Relaxed structures from a DFT study of the aqueous equilibrium [Bi(H2O)8]³⁺ + C2H4O7P2⁴⁻ ⇌ [Bi(C2H5O7P2)(OH)(H2O)4]⁻ + 3 H2O; ligand, in any protonation state: 1-hydroxyethane-1,1-diphosphonate

They can include metastable forms and fragments. Learned potentials proposed many of the starting structures.

A dissolved species (1 Bi, 2 C, 14 H, 12 O and 2 P atoms, charge -1, singlet), relaxed in B3LYP-D4 in a continuum of water:
31
pbc="F F F"
Bi -0.463 -1.557 0.584
O -0.95 0.655 1.041
P -0.568 2.05 0.529
O -0.327 3.064 1.599
O -1.732 2.571 -0.441
C 0.886 1.86 -0.599
C 1.28 3.214 -1.194
O 1.979 1.307 0.16
P 0.478 0.638 -1.954
O 0.55 -0.76 -1.271
O 1.497 0.755 -3.055
O -0.968 0.96 -2.359
H 1.496 3.936 -0.392
H 0.474 3.624 -1.819
H 2.178 3.098 -1.817
O 1.416 -1.205 1.561
O -2.615 -0.875 -1.216
O -1.637 -1.178 3.003
O -0.231 -3.787 2.149
O 0.723 -3.523 -0.705
H -2.743 -1.614 -1.829
H -1.032 -1.395 3.73
H 0.969 -3.068 -1.529
H 1.747 -0.362 1.19
H 0.57 -4.268 1.888
H 2.33 1.997 0.746
H -1.679 2.029 -1.286
H -2.073 -0.213 -1.719
H 0.1 -4.218 -0.976
H -0.067 -3.524 3.069
H -1.588 -0.209 2.914

A dissolved species (1 Bi, 2 C, 8 H, 9 O and 2 P atoms, charge -1, singlet), relaxed in B3LYP-D4 in a continuum of water:
22
pbc="F F F"
Bi -0.385 1.733 1.144
O 1.714 -1.858 -0.265
P 1.296 -0.419 -0.503
O 2.064 0.393 -1.52
O 1.283 0.36 0.883
C -0.519 -0.376 -0.932
C -0.792 -0.94 -2.322
O -0.919 0.99 -0.85
P -1.494 -1.25 0.383
O -1.462 -0.246 1.568
O -0.642 -2.55 0.773
O -2.868 -1.668 -0.028
H -1.861 -0.849 -2.566
H -0.211 -0.386 -3.074
H -0.513 -2.003 -2.378
O 1.38 2.923 -0.365
O 0.475 1.228 3.571
H 0.321 -2.459 0.496
H 0.961 3.53 -0.996
H 1.716 2.168 -0.91
H -0.216 1.4 4.233
H 0.674 0.281 3.658

A dissolved species (1 Bi, 2 C, 12 H, 11 O and 2 P atoms, charge -1, singlet), relaxed in B3LYP-D4 in a continuum of water:
28
pbc="F F F"
Bi -0.326 0.677 -1.345
O 1.235 1.255 0.188
P 1.115 0.855 1.7
O 0.004 1.67 2.357
O 2.452 0.86 2.387
C 0.413 -0.875 1.626
C 0.441 -1.553 2.994
O -0.948 -0.727 1.145
P 1.236 -1.897 0.332
O 0.796 -1.35 -1.03
O 0.585 -3.368 0.477
O 2.694 -2.04 0.594
H 1.475 -1.752 3.309
H -0.031 -0.904 3.747
H -0.107 -2.506 2.962
O -0.941 -0.676 -3.534
O -1.526 2.509 0.31
O -1.649 2.501 -2.803
O 1.177 1.373 -2.711
H -1.378 -0.052 1.7
H -0.342 -3.422 0.186
H -1.79 -1.132 -3.416
H -0.292 -1.39 -3.644
H -1.258 3.405 0.055
H -1.005 2.303 1.137
H -2.608 2.361 -2.75
H -1.435 2.403 -3.745
H 2.012 1.475 -2.225

A dissolved species (1 Bi, 2 C, 10 H, 10 O and 2 P atoms, charge -1, singlet), relaxed in B3LYP-D4 in a continuum of water:
25
pbc="F F F"
Bi -0.428 -1.904 -0.371
O -0.469 -0.074 -1.747
P -0.233 1.366 -1.268
O 1.028 1.826 -2.163
O -1.361 2.331 -1.374
C 0.408 1.27 0.458
C 1.061 2.578 0.899
O 1.375 0.191 0.414
P -0.913 0.706 1.651
O -1.599 -0.47 0.86
O -0.134 0.132 2.828
O -1.886 1.812 1.945
H 1.423 2.487 1.934
H 0.34 3.407 0.858
H 1.916 2.82 0.251
O -2.414 -2.543 -0.876
O 0.02 -2.505 2.239
O 0.035 -3.027 -2.742
H 1.196 2.783 -2.144
H 1.608 -0.026 1.335
H -2.364 -3.304 -1.478
H 0.931 -2.819 2.349
H 0.015 -1.57 2.588
H -0.505 -2.596 -3.425
H 0.952 -2.871 -3.02

A dissolved species with 12 outer waters (1 Bi, 2 C, 38 H, 24 O and 2 P atoms, charge -1, singlet), relaxed in B3LYP-D4 in a continuum of water:
67
pbc="F F F"
Bi -0.837 -1.111 0.771
O -1.301 1.137 1.022
P -0.923 2.494 0.457
O -0.629 3.525 1.52
O -2.102 3.051 -0.462
C 0.492 2.26 -0.704
C 0.87 3.575 -1.39
O 1.606 1.726 0.032
P -0.019 0.974 -1.96
O 0.073 -0.383 -1.214
O 0.958 1.013 -3.117
O -1.473 1.28 -2.334
H 1.109 4.345 -0.642
H 0.05 3.948 -2.019
H 1.752 3.416 -2.025
O 1.263 -0.783 1.355
O -3.022 -0.523 -0.782
O -1.279 -0.496 3.377
O -0.396 -3.212 2.388
O -0.741 -3.258 -0.796
H -3.116 -1.321 -1.346
H -0.46 -0.826 3.809
H 0.051 -3.091 -1.365
H 1.512 0.073 0.945
H 0.133 -3.879 1.887
H 1.91 2.392 0.698
H -2.141 2.481 -1.283
H -2.595 0.142 -1.369
H -1.511 -3.161 -1.408
H 0.211 -2.872 3.074
H -1.267 0.482 3.521
O 1.046 -4.892 0.743
H 0.376 -4.664 0.071
H 1.751 -4.215 0.604
O 1.523 -2.449 -2.122
H 2.153 -2.634 -1.392
H 1.108 -1.593 -1.852
O -1.161 2.219 3.944
H -0.939 2.732 3.133
H -0.437 2.399 4.562
O -3.592 -2.001 3.04
H -3.243 -2.803 2.623
H -2.791 -1.468 3.241
O 0.799 -1.216 -4.666
H 0.92 -0.369 -4.164
H 1.128 -1.884 -4.038
O 2.09 3.587 2.002
H 1.11 3.678 2.008
H 2.307 3.15 2.84
O -2.817 -2.697 -2.492
H -3.483 -3.285 -2.878
H -2.512 -2.09 -3.222
O -1.948 -0.847 -4.239
H -1.007 -1.051 -4.453
H -1.89 -0.068 -3.643
O 1.231 -1.494 3.899
H 1.435 -1.119 2.997
H 1.975 -1.282 4.481
O 3.478 0.76 -1.925
H 2.689 0.779 -2.511
H 3.095 1.101 -1.094
O 2.761 -2.756 0.351
H 2.257 -1.99 0.753
H 3.676 -2.673 0.657
O -0.596 6.213 0.902
H -0.611 5.248 1.104
H -0.064 6.278 0.095

A dissolved species with 12 outer waters (1 Bi, 2 C, 32 H, 21 O and 2 P atoms, charge -1, singlet), relaxed in B3LYP-D4 in a continuum of water:
58
pbc="F F F"
Bi -0.49 0.787 1.246
O 2.064 -2.504 0.473
P 1.806 -1.103 -0.072
O 2.905 -0.504 -0.921
O 1.48 -0.133 1.13
C 0.188 -1.094 -1.014
C 0.387 -1.471 -2.478
O -0.33 0.224 -0.893
P -1.044 -2.176 -0.163
O -1.291 -1.412 1.156
O -0.314 -3.557 0.143
O -2.288 -2.444 -0.955
H -0.57 -1.429 -3.015
H 1.087 -0.768 -2.95
H 0.797 -2.488 -2.569
O 0.653 2.809 0.377
O 0.016 -0.135 3.615
H 0.653 -3.374 0.361
H 0.143 3.142 -0.415
H 1.586 2.601 0.076
H -0.854 -0.526 3.868
H 0.612 -0.921 3.486
O 4.252 -2.049 -2.712
H 4.744 -1.425 -3.265
H 3.764 -1.48 -2.066
O 3.387 1.305 2.503
H 2.809 1.717 3.186
H 2.775 0.678 2.059
O 0.438 4.238 2.728
H 0.5 3.808 1.842
H -0.503 4.436 2.845
O -4.084 -0.253 -0.773
H -3.55 0.407 -1.267
H -3.521 -1.055 -0.797
O 1.584 -2.347 3.232
H 1.764 -2.447 2.267
H 1.1 -3.148 3.482
O -2.953 -2.423 -3.598
H -3.887 -2.681 -3.594
H -2.681 -2.438 -2.648
O 1.45 2.206 4.317
H 0.887 1.417 4.17
H 1.025 2.927 3.796
O -0.811 3.645 -1.716
H -1.415 2.897 -1.962
H -1.395 4.38 -1.477
O 3.194 2.17 -0.215
H 3.125 1.24 -0.542
H 3.424 2.057 0.732
O -2.292 1.404 -2.201
H -1.562 0.87 -1.78
H -2.393 1.026 -3.107
O -2.36 -1.543 3.674
H -2.133 -1.612 2.718
H -3.203 -1.065 3.7
O -2.567 0.096 -4.62
H -3.361 0.338 -5.12
H -2.745 -0.817 -4.279

A dissolved species with 12 outer waters (1 Bi, 2 C, 40 H, 25 O and 2 P atoms, charge -1, singlet), relaxed in B3LYP-D4 in a continuum of water:
70
pbc="F F F"
Bi -0.613 -1.117 0.754
O -0.886 1.163 1.092
P -0.527 2.49 0.446
O -0.223 3.585 1.435
O -1.732 2.99 -0.481
C 0.857 2.193 -0.752
C 1.296 3.503 -1.412
O 1.965 1.574 -0.08
P 0.232 0.977 -2.025
O 0.029 -0.361 -1.285
O 1.278 0.813 -3.116
O -1.097 1.56 -2.516
H 1.646 4.213 -0.648
H 0.472 3.97 -1.968
H 2.121 3.304 -2.11
O 1.467 -0.764 1.332
O -3.144 -0.221 -2.263
O -1.109 -0.753 3.33
O 0.036 -3.46 1.859
O -0.315 -3.1 -0.969
H -2.709 -1.035 -2.602
H -0.354 -0.186 3.611
H -0.835 -2.918 -1.798
H 1.755 -0.004 0.777
H 1.013 -3.515 1.734
H 2.218 2.1 0.719
H -1.696 2.482 -1.361
H -2.44 0.467 -2.371
H -0.625 -3.949 -0.618
H -0.119 -3.446 2.832
H -1.921 -0.178 3.326
O -3.367 -0.494 0.417
H -3.336 -0.377 -0.573
H -3.906 -1.287 0.558
O 2.412 -3.044 -1.569
H 1.449 -3.019 -1.372
H 2.7 -2.098 -1.618
O -1.872 5.749 -1.067
H -2.64 6.082 -0.579
H -1.832 4.797 -0.84
O -0.622 -3.137 4.528
H -1.424 -3.625 4.769
H -0.936 -2.25 4.225
O -1.618 -2.386 -3.215
H -2.034 -3.071 -3.76
H -0.884 -2.003 -3.775
O 1.341 0.517 3.644
H 1.907 0.115 4.319
H 1.48 -0.024 2.81
O 0.439 -1.369 -4.638
H 1.137 -2.061 -4.555
H 0.781 -0.593 -4.133
O 2.364 -3.348 -4.294
H 2.029 -4.228 -4.523
H 2.405 -3.337 -3.303
O -2.15 3.285 3.421
H -1.711 3.229 4.282
H -1.421 3.434 2.773
O 2.283 2.848 2.364
H 2.033 2.068 2.908
H 1.419 3.282 2.181
O 2.75 -3.111 1.273
H 2.395 -2.183 1.313
H 2.781 -3.28 0.309
O -3.329 0.772 3.017
H -2.944 1.678 3.069
H -3.389 0.556 2.065
O 3.343 -0.466 -1.86
H 2.65 -0.028 -2.418
H 3.277 0.032 -1.028
